Relaxed structures from a DFT study of SiCl4 adsorbed on hydroxylated rutile SnO2(110), with 4.7 terminal OH and 4.7 bridging OH per nm²

They can include metastable forms and reference structures, such as a clean host or a free molecule. Learned potentials proposed many of the starting structures, and made any amorphous part.

A slab (Cl4H24O108SiSn48), relaxed in r2SCAN+rVV10 with the first 90 atoms held:
185
Lattice="11.7086 0 0 4.0184 10.9974 0 0 0 36" pbc="T T F"
H 0.828 0.143 5.003
H 3.453 1.976 5.006
H 6.062 3.806 5
H 8.692 5.643 5.003
H 11.317 7.475 5.007
H 13.927 9.304 5.001
O 2.922 1.295 5.444
O 5.537 3.125 5.444
O 8.164 4.962 5.444
O 10.786 6.794 5.445
O 13.402 8.622 5.445
O 4.319 10.459 5.444
H 6.565 1.755 5.693
H 9.187 3.588 5.692
H 11.807 5.422 5.694
H 2.718 7.256 5.695
H 5.341 9.089 5.694
H 7.963 10.921 5.693
O 7.095 1.01 6.107
O 9.716 2.843 6.107
O 12.337 4.676 6.109
O 3.249 6.51 6.108
O 5.871 8.343 6.108
O 8.492 10.176 6.108
O 9.669 0.12 7.24
O 12.29 1.953 7.241
O 3.202 3.786 7.242
O 5.824 5.619 7.24
O 8.445 7.452 7.241
O 11.066 9.284 7.242
Sn 2.659 1.777 7.392
Sn 5.279 3.61 7.392
Sn 7.901 5.443 7.391
Sn 10.522 7.275 7.392
Sn 13.143 9.109 7.392
Sn 4.056 10.942 7.392
Sn 8.5 1.793 7.465
Sn 11.122 3.626 7.466
Sn 2.034 5.459 7.466
Sn 4.655 7.292 7.465
Sn 7.277 9.125 7.465
Sn 9.898 10.958 7.466
O 4.719 1.633 7.638
O 7.339 3.466 7.635
O 9.961 5.299 7.638
O 12.582 7.132 7.638
O 3.494 8.965 7.635
O 6.116 10.798 7.637
O 7.262 0.776 8.745
O 9.883 2.609 8.745
O 12.504 4.442 8.746
O 3.417 6.274 8.745
O 6.038 8.107 8.745
O 8.659 9.94 8.746
O 11.658 0.071 9.449
O 2.571 1.904 9.449
O 5.192 3.738 9.449
O 7.813 5.571 9.449
O 10.434 7.403 9.45
O 13.056 9.236 9.45
Sn 1.314 0.911 10.747
O 5.114 1.058 10.712
Sn 3.936 2.744 10.747
O 7.735 2.891 10.712
Sn 6.556 4.577 10.747
O 10.356 4.724 10.713
Sn 9.178 6.41 10.747
O 12.977 6.557 10.713
Sn 11.799 8.243 10.747
O 3.89 8.39 10.713
Sn 14.42 10.076 10.748
O 6.511 10.223 10.714
Sn 7.173 0.904 10.802
Sn 9.794 2.737 10.802
Sn 12.415 4.57 10.802
Sn 3.328 6.403 10.802
Sn 5.949 8.236 10.802
Sn 8.57 10.069 10.803
O 9.226 0.759 10.857
O 11.847 2.592 10.857
O 2.76 4.425 10.857
O 5.381 6.258 10.858
O 8.002 8.091 10.858
O 10.623 9.924 10.857
O 2.657 1.782 12.054
O 5.278 3.615 12.054
O 7.899 5.448 12.054
O 10.52 7.28 12.055
O 13.141 9.114 12.055
O 4.054 10.947 12.054
O 7.123 0.977 12.848
O 9.744 2.809 12.848
O 12.365 4.642 12.847
O 3.277 6.475 12.847
O 5.9 8.309 12.847
O 8.52 10.141 12.849
O 9.641 0.165 14.045
O 12.263 1.998 14.044
O 3.175 3.831 14.043
O 5.797 5.664 14.043
O 8.418 7.498 14.045
O 11.039 9.33 14.045
Sn 11.694 0.02 14.1
Sn 2.608 1.853 14.099
Sn 5.229 3.686 14.1
Sn 7.85 5.519 14.099
Sn 10.471 7.352 14.101
Sn 13.092 9.185 14.102
Sn 5.845 0.013 14.154
O 4.667 1.699 14.19
Sn 8.466 1.847 14.156
O 7.288 3.532 14.189
Sn 11.087 3.679 14.155
O 9.909 5.365 14.191
Sn 13.708 5.512 14.153
O 12.53 7.198 14.191
Sn 4.621 7.345 14.152
O 3.442 9.031 14.191
Sn 7.243 9.179 14.156
O 6.064 10.864 14.19
O 3.366 6.35 15.449
O 5.986 8.182 15.45
O 7.21 0.85 15.453
O 9.833 2.683 15.453
O 12.452 4.517 15.452
O 8.61 10.017 15.454
O 11.605 0.148 16.156
O 2.522 1.98 16.155
O 5.14 3.812 16.155
O 7.763 5.646 16.155
O 10.383 7.482 16.159
O 13.003 9.312 16.16
O 5.065 1.12 17.276
O 7.685 2.956 17.251
O 10.307 4.787 17.268
O 12.926 6.62 17.264
O 3.84 8.453 17.266
O 6.458 10.285 17.255
Sn 1.282 0.962 17.432
Sn 3.903 2.795 17.438
Sn 6.524 4.627 17.434
Sn 9.144 6.46 17.436
Sn 11.766 8.293 17.441
Sn 14.388 10.126 17.438
Sn 7.124 0.98 17.51
Sn 9.743 2.81 17.51
Sn 12.365 4.644 17.51
Sn 3.28 6.473 17.503
Sn 5.899 8.309 17.506
Sn 8.519 10.141 17.512
O 9.2 0.8 17.662
O 11.821 2.635 17.665
O 2.733 4.466 17.657
O 5.357 6.302 17.657
O 7.976 8.132 17.658
O 10.598 9.97 17.676
O 2.686 1.743 18.793
O 5.306 3.583 18.793
O 7.93 5.409 18.793
O 10.549 7.242 18.796
O 13.18 9.065 18.8
O 4.089 10.91 18.791
H 3.214 0.993 19.205
H 5.84 2.838 19.207
H 8.462 4.661 19.203
H 11.079 6.499 19.213
H 13.716 8.314 19.202
H 4.617 10.166 19.209
O 6.886 1.513 19.449
O 9.468 3.284 19.458
O 12.114 5.132 19.46
O 3.022 6.948 19.451
O 5.647 8.798 19.457
O 8.223 10.603 19.459
H 8.897 2.619 19.871
H 11.6 4.449 19.913
H 2.475 6.277 19.884
H 5.128 8.117 19.908
H 7.651 9.934 19.864
H 6.446 0.815 19.953
Cl 10.787 9.679 21.325
Cl 9.653 0.336 21.379
Cl 13.552 8.166 22.296
Si 12.549 9.923 22.293
Cl 12.185 10.491 24.2

A slab (Cl4H24O108SiSn48), relaxed in r2SCAN+rVV10 with the first 90 atoms held:
185
Lattice="11.7086 0 0 4.0184 10.9974 0 0 0 36" pbc="T T F"
H 0.828 0.143 5.003
H 3.453 1.976 5.006
H 6.062 3.806 5
H 8.692 5.643 5.003
H 11.317 7.475 5.007
H 13.927 9.304 5.001
O 2.922 1.295 5.444
O 5.537 3.125 5.444
O 8.164 4.962 5.444
O 10.786 6.794 5.445
O 13.402 8.622 5.445
O 4.319 10.459 5.444
H 6.565 1.755 5.693
H 9.187 3.588 5.692
H 11.807 5.422 5.694
H 2.718 7.256 5.695
H 5.341 9.089 5.694
H 7.963 10.921 5.693
O 7.095 1.01 6.107
O 9.716 2.843 6.107
O 12.337 4.676 6.109
O 3.249 6.51 6.108
O 5.871 8.343 6.108
O 8.492 10.176 6.108
O 9.669 0.12 7.24
O 12.29 1.953 7.241
O 3.202 3.786 7.242
O 5.824 5.619 7.24
O 8.445 7.452 7.241
O 11.066 9.284 7.242
Sn 2.659 1.777 7.392
Sn 5.279 3.61 7.392
Sn 7.901 5.443 7.391
Sn 10.522 7.275 7.392
Sn 13.143 9.109 7.392
Sn 4.056 10.942 7.392
Sn 8.5 1.793 7.465
Sn 11.122 3.626 7.466
Sn 2.034 5.459 7.466
Sn 4.655 7.292 7.465
Sn 7.277 9.125 7.465
Sn 9.898 10.958 7.466
O 4.719 1.633 7.638
O 7.339 3.466 7.635
O 9.961 5.299 7.638
O 12.582 7.132 7.638
O 3.494 8.965 7.635
O 6.116 10.798 7.637
O 7.262 0.776 8.745
O 9.883 2.609 8.745
O 12.504 4.442 8.746
O 3.417 6.274 8.745
O 6.038 8.107 8.745
O 8.659 9.94 8.746
O 11.658 0.071 9.449
O 2.571 1.904 9.449
O 5.192 3.738 9.449
O 7.813 5.571 9.449
O 10.434 7.403 9.45
O 13.056 9.236 9.45
Sn 1.314 0.911 10.747
O 5.114 1.058 10.712
Sn 3.936 2.744 10.747
O 7.735 2.891 10.712
Sn 6.556 4.577 10.747
O 10.356 4.724 10.713
Sn 9.178 6.41 10.747
O 12.977 6.557 10.713
Sn 11.799 8.243 10.747
O 3.89 8.39 10.713
Sn 14.42 10.076 10.748
O 6.511 10.223 10.714
Sn 7.173 0.904 10.802
Sn 9.794 2.737 10.802
Sn 12.415 4.57 10.802
Sn 3.328 6.403 10.802
Sn 5.949 8.236 10.802
Sn 8.57 10.069 10.803
O 9.226 0.759 10.857
O 11.847 2.592 10.857
O 2.76 4.425 10.857
O 5.381 6.258 10.858
O 8.002 8.091 10.858
O 10.623 9.924 10.857
O 2.657 1.782 12.054
O 5.278 3.615 12.054
O 7.899 5.448 12.054
O 10.52 7.28 12.055
O 13.141 9.114 12.055
O 4.054 10.947 12.054
O 7.122 0.975 12.848
O 9.743 2.809 12.848
O 12.364 4.641 12.848
O 3.277 6.475 12.847
O 5.899 8.307 12.848
O 8.52 10.14 12.849
O 9.642 0.165 14.045
O 12.262 1.997 14.044
O 3.175 3.83 14.044
O 5.796 5.663 14.044
O 8.417 7.496 14.044
O 11.038 9.329 14.045
Sn 11.694 0.019 14.101
Sn 2.607 1.852 14.101
Sn 5.228 3.685 14.1
Sn 7.849 5.518 14.099
Sn 10.47 7.351 14.1
Sn 13.092 9.184 14.1
Sn 5.844 0.012 14.156
O 4.666 1.698 14.191
Sn 8.465 1.845 14.154
O 7.287 3.531 14.19
Sn 11.086 3.678 14.155
O 9.908 5.364 14.191
Sn 13.707 5.511 14.153
O 12.529 7.197 14.191
Sn 4.621 7.345 14.154
O 3.442 9.03 14.189
Sn 7.242 9.177 14.155
O 6.063 10.863 14.191
O 3.365 6.347 15.45
O 7.21 0.85 15.453
O 9.831 2.683 15.452
O 12.453 4.515 15.452
O 5.986 8.182 15.454
O 8.606 10.014 15.454
O 11.608 0.145 16.158
O 2.518 1.977 16.159
O 5.139 3.81 16.157
O 7.76 5.646 16.155
O 10.381 7.478 16.157
O 13.004 9.312 16.156
O 5.062 1.119 17.262
O 7.683 2.952 17.264
O 10.306 4.785 17.263
O 12.926 6.617 17.263
O 3.836 8.45 17.257
O 6.461 10.283 17.276
Sn 1.281 0.959 17.44
Sn 3.902 2.792 17.437
Sn 6.523 4.625 17.435
Sn 9.145 6.458 17.435
Sn 11.767 8.292 17.434
Sn 14.387 10.125 17.437
Sn 7.122 0.975 17.51
Sn 9.743 2.809 17.509
Sn 12.365 4.64 17.51
Sn 3.276 6.474 17.505
Sn 5.897 8.305 17.511
Sn 8.52 10.14 17.513
O 9.199 0.801 17.663
O 11.82 2.632 17.664
O 2.733 4.467 17.665
O 5.352 6.296 17.658
O 7.975 8.132 17.668
O 10.597 9.964 17.66
O 2.686 1.744 18.797
O 5.308 3.575 18.796
O 7.933 5.402 18.786
O 10.555 7.24 18.793
O 13.17 9.076 18.793
O 4.084 10.904 18.797
H 3.216 1 19.213
H 5.841 2.828 19.206
H 8.462 4.657 19.204
H 11.085 6.491 19.204
H 13.701 8.329 19.205
H 4.614 10.154 19.207
O 6.856 1.46 19.458
O 9.482 3.295 19.458
O 12.101 5.127 19.458
O 3.018 6.969 19.452
O 5.604 8.767 19.459
O 8.281 10.643 19.46
H 6.313 0.784 19.89
H 8.957 2.614 19.903
H 11.569 4.448 19.898
H 2.502 6.288 19.906
H 5.022 8.102 19.859
H 7.804 9.95 19.939
Cl 8.573 7.611 21.328
Cl 5.756 5.861 21.364
Si 6.932 7.131 22.411
Cl 5.895 8.811 22.855
Cl 7.516 6.234 24.128

A slab (Cl4H24O108SiSn48), relaxed in r2SCAN+rVV10 with the first 90 atoms held:
185
Lattice="11.7086 0 0 4.0184 10.9974 0 0 0 36" pbc="T T F"
H 0.828 0.143 5.003
H 3.453 1.976 5.006
H 6.062 3.806 5
H 8.692 5.643 5.003
H 11.317 7.475 5.007
H 13.927 9.304 5.001
O 2.922 1.295 5.444
O 5.537 3.125 5.444
O 8.164 4.962 5.444
O 10.786 6.794 5.445
O 13.402 8.622 5.445
O 4.319 10.459 5.444
H 6.565 1.755 5.693
H 9.187 3.588 5.692
H 11.807 5.422 5.694
H 2.718 7.256 5.695
H 5.341 9.089 5.694
H 7.963 10.921 5.693
O 7.095 1.01 6.107
O 9.716 2.843 6.107
O 12.337 4.676 6.109
O 3.249 6.51 6.108
O 5.871 8.343 6.108
O 8.492 10.176 6.108
O 9.669 0.12 7.24
O 12.29 1.953 7.241
O 3.202 3.786 7.242
O 5.824 5.619 7.24
O 8.445 7.452 7.241
O 11.066 9.284 7.242
Sn 2.659 1.777 7.392
Sn 5.279 3.61 7.392
Sn 7.901 5.443 7.391
Sn 10.522 7.275 7.392
Sn 13.143 9.109 7.392
Sn 4.056 10.942 7.392
Sn 8.5 1.793 7.465
Sn 11.122 3.626 7.466
Sn 2.034 5.459 7.466
Sn 4.655 7.292 7.465
Sn 7.277 9.125 7.465
Sn 9.898 10.958 7.466
O 4.719 1.633 7.638
O 7.339 3.466 7.635
O 9.961 5.299 7.638
O 12.582 7.132 7.638
O 3.494 8.965 7.635
O 6.116 10.798 7.637
O 7.262 0.776 8.745
O 9.883 2.609 8.745
O 12.504 4.442 8.746
O 3.417 6.274 8.745
O 6.038 8.107 8.745
O 8.659 9.94 8.746
O 11.658 0.071 9.449
O 2.571 1.904 9.449
O 5.192 3.738 9.449
O 7.813 5.571 9.449
O 10.434 7.403 9.45
O 13.056 9.236 9.45
Sn 1.314 0.911 10.747
O 5.114 1.058 10.712
Sn 3.936 2.744 10.747
O 7.735 2.891 10.712
Sn 6.556 4.577 10.747
O 10.356 4.724 10.713
Sn 9.178 6.41 10.747
O 12.977 6.557 10.713
Sn 11.799 8.243 10.747
O 3.89 8.39 10.713
Sn 14.42 10.076 10.748
O 6.511 10.223 10.714
Sn 7.173 0.904 10.802
Sn 9.794 2.737 10.802
Sn 12.415 4.57 10.802
Sn 3.328 6.403 10.802
Sn 5.949 8.236 10.802
Sn 8.57 10.069 10.803
O 9.226 0.759 10.857
O 11.847 2.592 10.857
O 2.76 4.425 10.857
O 5.381 6.258 10.858
O 8.002 8.091 10.858
O 10.623 9.924 10.857
O 2.657 1.782 12.054
O 5.278 3.615 12.054
O 7.899 5.448 12.054
O 10.52 7.28 12.055
O 13.141 9.114 12.055
O 4.054 10.947 12.054
O 7.128 0.972 12.846
O 9.745 2.802 12.846
O 12.368 4.638 12.846
O 3.28 6.472 12.845
O 8.522 10.132 12.846
O 5.905 8.303 12.851
O 3.177 3.834 14.047
O 5.797 5.662 14.044
Sn 5.847 0.011 14.15
Sn 11.696 0.014 14.105
O 9.645 0.162 14.054
Sn 2.608 1.851 14.096
O 12.261 1.994 14.056
Sn 5.233 3.682 14.1
Sn 11.085 3.676 14.147
Sn 7.85 5.514 14.102
Sn 13.713 5.513 14.147
Sn 4.623 7.341 14.147
Sn 10.472 7.348 14.1
O 8.415 7.494 14.062
Sn 13.099 9.181 14.108
O 11.047 9.324 14.063
O 4.668 1.698 14.183
Sn 8.469 1.845 14.16
O 7.29 3.529 14.179
O 9.909 5.362 14.185
O 12.534 7.195 14.188
O 3.446 9.026 14.187
Sn 7.238 9.176 14.165
O 6.062 10.862 14.178
O 7.217 0.846 15.444
O 12.444 4.535 15.441
O 8.61 10.014 15.437
O 9.832 2.699 15.455
O 3.353 6.379 15.456
O 5.953 8.188 15.466
O 2.518 1.979 16.143
O 11.616 0.097 16.17
O 5.15 3.819 16.151
O 7.764 5.625 16.16
O 10.415 7.434 16.158
O 13.054 9.273 16.176
O 5.073 1.118 17.232
O 6.462 10.284 17.197
O 7.684 2.945 17.254
O 10.33 4.788 17.311
O 12.954 6.62 17.346
Sn 1.293 0.949 17.428
Sn 3.917 2.775 17.418
Sn 9.146 6.446 17.436
Sn 11.762 8.296 17.431
Sn 7.129 0.964 17.504
Sn 9.742 2.808 17.521
Sn 6.528 4.613 17.453
Sn 12.375 4.616 17.48
Sn 3.29 6.438 17.512
Sn 5.918 8.306 17.527
O 3.818 8.408 17.48
Sn 8.516 10.141 17.494
Sn 14.391 10.126 17.485
O 9.212 0.808 17.634
O 11.824 2.621 17.645
O 2.749 4.452 17.582
O 7.992 8.122 17.595
O 10.579 9.963 17.598
O 5.344 6.294 17.672
O 2.696 1.74 18.776
O 5.303 3.559 18.784
O 7.936 5.403 18.793
O 10.503 7.307 18.787
O 13.046 9.209 18.765
O 4.101 10.921 18.811
H 3.236 0.991 19.189
H 5.827 2.824 19.218
H 8.462 4.657 19.22
H 4.632 10.206 19.262
O 6.877 1.446 19.447
O 12.317 5.076 19.448
H 10.99 6.709 19.392
O 5.876 8.924 19.43
O 8.241 10.636 19.428
O 9.455 3.28 19.458
O 2.796 6.388 19.634
H 13.595 5.885 19.65
H 13.076 8.858 19.697
H 7.633 9.983 19.817
H 6.38 0.762 19.917
H 8.912 2.605 19.891
H 12.087 4.362 20.055
H 5.7 8.209 20.068
Cl 5.224 6.295 21.029
Si 3.153 6.907 21.214
Cl 12.624 7.666 21.266
Cl 3.663 8.867 21.664
Cl 2.699 5.549 22.678
